Relaxed point defects in ThLi2Te3 (R-3)

Each is one defect in a periodic cell, named by the atoms that it adds and removes. Nearby atoms may have rearranged, and its site needn't be the most stable one. Unless it was free, the lattice is the bulk crystal's, which may come from another functional.

One interstitial H atom (HLi16Te24Th8, charge -1), loosely relaxed in r2SCAN+rVV10:
49
Lattice="-7.5236 -4.3438 7.1821 0 8.6875 7.1821 -7.5236 4.3438 -7.1821" pbc="T T T"
Li -7.558 4.359 -3.724
Li -11.242 2.179 -3.57
Li -7.558 8.61 -3.585
Te -6.263 2.183 -2.152
Te -6.283 6.461 -1.851
Te -9.972 4.325 -1.814
Li -0.045 -0.001 0.003
Li -7.47 0.065 -0.004
Th -11.262 2.191 0.007
Th -4.005 2.22 0.048
Th -7.363 4.157 0.038
Li -11.252 6.482 0.012
Th -7.53 8.612 0.008
H -6.082 2.537 0.579
Te -12.531 0.005 1.82
Te -1.341 2.152 1.842
Te -8.743 6.441 1.842
Te -5.018 8.708 1.84
Te -8.784 10.817 1.843
Te -5.032 -0.042 1.924
Te -8.812 2.134 1.922
Te -12.579 4.312 1.876
Te -4.899 4.537 1.976
Li -11.258 6.491 3.442
Li -7.555 -0.041 3.482
Li -3.716 6.608 3.501
Li -11.267 -2.166 3.594
Li -7.466 4.346 3.592
Li -11.325 2.144 3.741
Li -3.746 2.203 3.723
Li -7.553 8.622 3.673
Te -6.262 -2.174 5.327
Te -10.064 -0.009 5.346
Te -10.006 4.346 5.315
Te -2.512 4.355 5.342
Te -13.804 6.465 5.314
Te -10.042 8.68 5.312
Te -6.287 2.14 5.353
Te -6.275 6.513 5.351
Te -2.553 8.725 5.37
Th -7.581 -0.049 7.19
Li -11.27 2.199 7.196
Th -7.513 4.328 7.204
Th -11.299 6.515 7.157
Th -3.761 6.54 7.19
Te -8.723 2.17 9.075
Te -5.014 4.35 9.059
Te -8.809 6.485 9.053
Li -7.553 4.337 10.933
